Relaxed surfaces of Hf3Zr5N2 (Ibam)

Miller indices refer to the conventional cell with roughly a = 8.8 Å, b = 13.2 Å, c = 6.5 Å. A slab's termination, or an adsorbate's site, needn't be the most stable one. Unless it was free, the lattice is the bulk crystal's, which may come from another functional.

A (021) slab (30 Hf, 20 N and 50 Zr atoms), relaxed in r2SCAN:
100
Lattice="8.7073 0 0 0 18.5754 0 0 0 24.4589" pbc="T T F"
N 4.397 8.206 7.401
N 8.664 17.493 7.401
N 8.669 3.379 7.501
N 4.392 12.667 7.501
Zr 2.166 3.417 7.636
Zr 4.369 5.894 7.635
Zr 2.208 8.114 7.632
Zr 2.188 12.705 7.636
Zr 8.691 15.182 7.635
Zr 2.146 17.402 7.632
Zr 4.37 1.082 7.725
Hf 6.54 3.427 7.676
Hf 6.514 8.104 7.677
Zr 8.691 10.37 7.725
Hf 6.521 12.714 7.676
Hf 6.547 17.392 7.677
Hf 8.684 1.133 7.794
Zr 8.696 5.677 7.771
Hf 4.377 10.42 7.794
Zr 4.365 14.964 7.771
Hf 2.241 1.114 9.825
Zr 4.353 3.421 9.815
Hf 2.23 5.734 9.817
Zr 6.47 5.74 9.843
Zr 4.34 8.12 9.84
Hf 2.113 10.402 9.825
Zr 0.001 12.709 9.815
Hf 2.123 15.021 9.817
Zr 6.591 15.028 9.843
Zr 0.013 17.408 9.84
N 0.022 1.141 9.929
Zr 6.457 1.108 9.85
Hf 0.005 3.431 9.93
Zr 0.014 7.987 9.936
N 4.332 10.429 9.929
Zr 6.604 10.396 9.85
Hf 4.348 12.719 9.93
Zr 4.34 17.275 9.936
N 0.027 5.686 10.001
N 4.326 14.974 10.001
Zr 0.016 1.17 12.147
Zr 4.338 10.458 12.147
Zr 2.243 3.402 12.213
Hf 6.474 3.395 12.226
N 8.678 3.465 12.191
Hf 0.01 5.711 12.229
Zr 4.353 5.711 12.229
Zr 2.243 8.019 12.246
Hf 6.474 8.026 12.233
Zr 2.111 12.69 12.213
Hf 6.587 12.683 12.226
N 4.383 12.752 12.191
Zr 0 14.998 12.229
Hf 4.344 14.998 12.229
Zr 2.111 17.307 12.246
Hf 6.587 17.314 12.233
Zr 4.338 0.963 12.312
N 8.678 7.957 12.267
Zr 0.016 10.251 12.312
N 4.383 17.244 12.267
N 4.332 0.992 14.53
Zr 0.014 3.434 14.523
N 0.027 5.735 14.458
Hf 0.005 7.99 14.529
N 0.022 10.28 14.53
Zr 4.34 12.722 14.523
N 4.326 15.022 14.458
Hf 4.348 17.278 14.529
Hf 2.113 1.02 14.634
Zr 6.604 1.025 14.608
Zr 4.34 3.301 14.619
Hf 2.23 5.687 14.642
Zr 6.47 5.681 14.616
Zr 4.353 8 14.644
Hf 2.241 10.307 14.634
Zr 6.457 10.313 14.608
Zr 0.013 12.589 14.619
Hf 2.123 14.975 14.642
Zr 6.591 14.969 14.616
Zr 0.001 17.288 14.644
Hf 4.377 1.001 16.665
Zr 8.691 1.051 16.734
Zr 8.696 5.745 16.687
Zr 4.37 10.339 16.734
Hf 8.684 10.288 16.665
Zr 4.365 15.032 16.687
Zr 2.208 3.307 16.827
Hf 6.514 3.317 16.782
Zr 4.369 5.527 16.824
Zr 2.166 8.004 16.823
Hf 6.54 7.994 16.783
Zr 2.146 12.594 16.827
Hf 6.547 12.604 16.782
Zr 8.691 14.815 16.824
Zr 2.188 17.292 16.823
Hf 6.521 17.282 16.783
N 8.669 8.042 16.958
N 4.392 17.33 16.958
N 4.397 3.215 17.058
N 8.664 12.503 17.058

A (100) slab (18 Hf, 12 N and 30 Zr atoms), relaxed in r2SCAN with the first 20 atoms held:
60
Lattice="6.5139 0 0 0 13.241 0 0 0 25.967" pbc="T T F"
Zr 1.628 0 11.882
Zr 4.885 0 11.882
Zr 1.628 3.433 11.882
Zr 4.885 3.433 11.882
N 0 5.058 11.854
N 3.257 5.058 11.91
Hf 1.628 6.621 11.882
Hf 4.885 6.621 11.882
N 0 8.183 11.91
N 3.257 8.183 11.854
Zr 1.628 9.808 11.882
Zr 4.885 9.808 11.882
Zr 3.257 1.646 14.004
Hf 0 1.65 14.008
Zr 0 11.595 14.004
Hf 3.257 11.591 14.008
Zr 0 4.974 14.113
Hf 3.257 4.97 14.109
Hf 0 8.271 14.109
Zr 3.257 8.267 14.113
N 0 1.567 7.327
N 3.257 11.674 7.327
N 3.257 1.572 7.362
N 0 11.669 7.362
Hf 1.628 0 7.577
Hf 4.885 0 7.577
Zr 1.621 3.055 7.57
Zr 4.893 3.055 7.57
Zr 1.628 6.621 7.638
Zr 4.885 6.621 7.638
Zr 1.636 10.186 7.57
Zr 4.878 10.186 7.57
Hf 0 4.96 9.626
Zr 3.257 4.954 9.626
Zr 0 8.287 9.626
Hf 3.257 8.281 9.626
Hf 3.257 1.631 9.742
Hf 0 11.61 9.742
Zr 0 1.614 9.756
Zr 3.257 11.627 9.756
Hf 1.628 0 16.225
Hf 4.885 0 16.225
N 0 1.578 16.16
N 3.257 1.577 16.196
N 0 11.664 16.196
N 3.257 11.663 16.16
Zr 1.63 3.235 16.291
Zr 4.884 3.235 16.291
Zr 1.628 6.621 16.271
Zr 4.885 6.621 16.271
Zr 1.627 10.006 16.291
Zr 4.887 10.006 16.291
Hf 0 4.987 18.248
Hf 3.257 8.254 18.248
Hf 3.257 1.642 18.301
Zr 0 1.657 18.33
Zr 3.257 4.981 18.307
Zr 0 8.26 18.307
Hf 0 11.599 18.301
Zr 3.257 11.584 18.33

A (310) slab (24 Hf, 16 N and 40 Zr atoms), relaxed in r2SCAN with the first 36 atoms held:
80
Lattice="6.5139 0 0 3.2569 20.3331 0 0 0 27.4554" pbc="T T F"
Zr 4.885 12.002 11.45
Zr 8.142 12.002 11.45
Hf 3.257 3.446 11.855
Zr 6.514 3.449 11.86
Zr 4.885 15.355 12.185
Zr 8.142 15.355 12.185
N 6.514 16.948 12.506
Zr 3.257 6.665 12.565
Hf 6.514 6.67 12.562
N 3.257 16.936 12.56
Hf 4.885 18.469 12.868
Hf 8.142 18.469 12.868
Hf 3.257 9.934 13.174
Zr 6.514 9.939 13.17
N 3.257 20.001 13.175
N 6.514 19.989 13.23
Zr 1.628 1.249 13.55
Zr 4.885 1.249 13.55
Zr 3.257 13.156 13.875
Hf 6.514 13.159 13.88
Zr 1.628 4.603 14.285
Zr 4.885 4.603 14.285
Hf 3.257 16.38 14.69
Zr 6.514 16.383 14.695
Zr 1.628 7.956 15.02
Zr 4.885 7.956 15.02
N 3.257 9.549 15.341
N 6.514 9.537 15.395
Zr 3.257 19.599 15.4
Hf 6.514 19.604 15.397
Hf 4.885 11.07 15.703
Hf 8.142 11.07 15.703
Zr 3.257 2.54 16.005
Hf 6.514 2.535 16.009
N 6.514 12.602 16.01
N 3.257 12.59 16.065
Zr 3.257 4.63 7.632
Hf 6.514 4.629 7.677
Hf 3.257 7.625 8.379
Zr 6.514 7.639 8.352
Zr 3.257 10.885 9.095
Zr 1.639 2.594 9.201
Zr 4.875 2.594 9.201
Hf 6.514 10.875 9.15
N 6.514 4.064 9.72
N 3.257 4.059 9.753
Zr 6.514 14.046 9.829
Hf 3.257 14.032 9.887
Hf 1.63 5.587 10.094
Hf 4.884 5.587 10.094
N 3.257 7.128 10.431
Zr 3.257 17.279 10.436
N 6.514 7.123 10.47
Hf 6.514 17.281 10.46
Zr 1.63 8.747 10.692
Zr 4.884 8.747 10.692
Zr 3.257 0.231 11.085
Hf 6.514 0.233 11.107
Zr 4.887 14.193 16.33
Zr 8.141 14.193 16.33
Hf 3.257 5.72 16.747
Zr 6.514 5.693 16.73
Zr 4.886 17.578 17.001
Zr 8.141 17.578 17.001
Hf 6.514 8.803 17.449
Zr 3.257 8.885 17.486
Zr 1.633 0.648 17.82
Zr 4.881 0.648 17.82
Hf 3.257 12.301 18.185
Zr 6.514 12.402 18.239
N 6.514 2.05 18.348
N 3.257 2.05 18.383
Hf 1.628 3.622 18.484
Hf 4.886 3.622 18.484
N 3.257 5.112 19.048
N 6.514 5.087 19.099
Zr 1.615 6.587 19.175
Zr 4.899 6.587 19.175
Zr 4.952 10.146 19.536
Zr 8.075 10.146 19.536

A (110) slab (24 Hf, 16 N and 40 Zr atoms), relaxed in r2SCAN:
80
Lattice="6.5139 0 0 0 15.8474 0 0 0 29.5504" pbc="T T F"
Zr 1.61 13.326 8.024
Zr 4.904 13.326 8.024
Zr 0 10.814 8.159
Hf 3.257 10.841 8.218
Zr 3.257 3.269 8.521
Hf 0 3.251 8.557
Zr 1.634 0.753 9.267
Zr 4.88 0.753 9.267
Zr 1.626 8.535 9.274
Zr 4.888 8.535 9.274
N 3.257 9.902 10.136
N 0 1.997 10.219
N 3.257 1.979 10.238
N 0 9.882 10.159
Zr 0 5.809 10.259
Hf 3.257 5.799 10.275
Zr 3.257 13.935 10.347
Hf 0 13.953 10.373
Hf 1.622 11.237 10.959
Hf 4.892 11.237 10.959
Hf 1.634 3.236 11.186
Hf 4.88 3.236 11.186
Hf 0 8.534 11.941
Zr 0 0.606 12.023
Hf 3.257 0.612 12.006
N 3.257 4.554 12.043
Zr 3.257 8.523 11.951
N 3.257 12.42 12.016
N 0 12.456 11.974
N 0 4.527 12.074
Zr 1.625 5.885 12.923
Zr 4.888 5.885 12.923
Zr 1.631 13.727 13.044
Zr 4.883 13.727 13.044
Zr 0 11.154 13.789
Hf 3.257 11.158 13.788
Hf 0 3.314 13.877
Zr 3.257 3.294 13.876
Zr 1.628 8.635 14.742
Zr 4.886 8.635 14.742
Zr 1.629 0.784 14.809
Zr 4.885 0.784 14.809
Zr 0 6.124 15.675
Hf 3.257 6.105 15.673
Hf 0 14.108 15.763
Zr 3.257 14.113 15.761
Zr 1.626 11.54 16.507
Zr 4.888 11.54 16.507
Zr 1.631 3.534 16.627
Zr 4.882 3.534 16.627
N 0 4.865 17.507
N 3.257 4.892 17.477
Hf 0 8.807 17.545
Zr 3.257 8.812 17.527
N 0 12.846 17.535
Zr 0 0.896 17.6
Hf 3.257 0.884 17.609
N 3.257 12.81 17.576
Hf 1.623 6.183 18.365
Hf 4.891 6.183 18.365
Hf 1.635 14.029 18.591
Hf 4.879 14.029 18.591
Zr 0 11.332 19.203
Hf 3.257 11.313 19.177
Hf 0 3.62 19.275
Zr 3.257 3.61 19.292
N 0 7.44 19.312
N 3.257 7.422 19.332
N 0 15.364 19.414
N 3.257 15.384 19.391
Zr 1.631 0.884 20.276
Zr 4.883 0.884 20.276
Zr 1.623 8.666 20.284
Zr 4.891 8.666 20.284
Zr 0 6.15 21.029
Hf 3.257 6.167 20.993
Hf 0 14.425 21.332
Zr 3.257 14.452 21.391
Zr 1.647 11.941 21.527
Zr 4.866 11.941 21.527
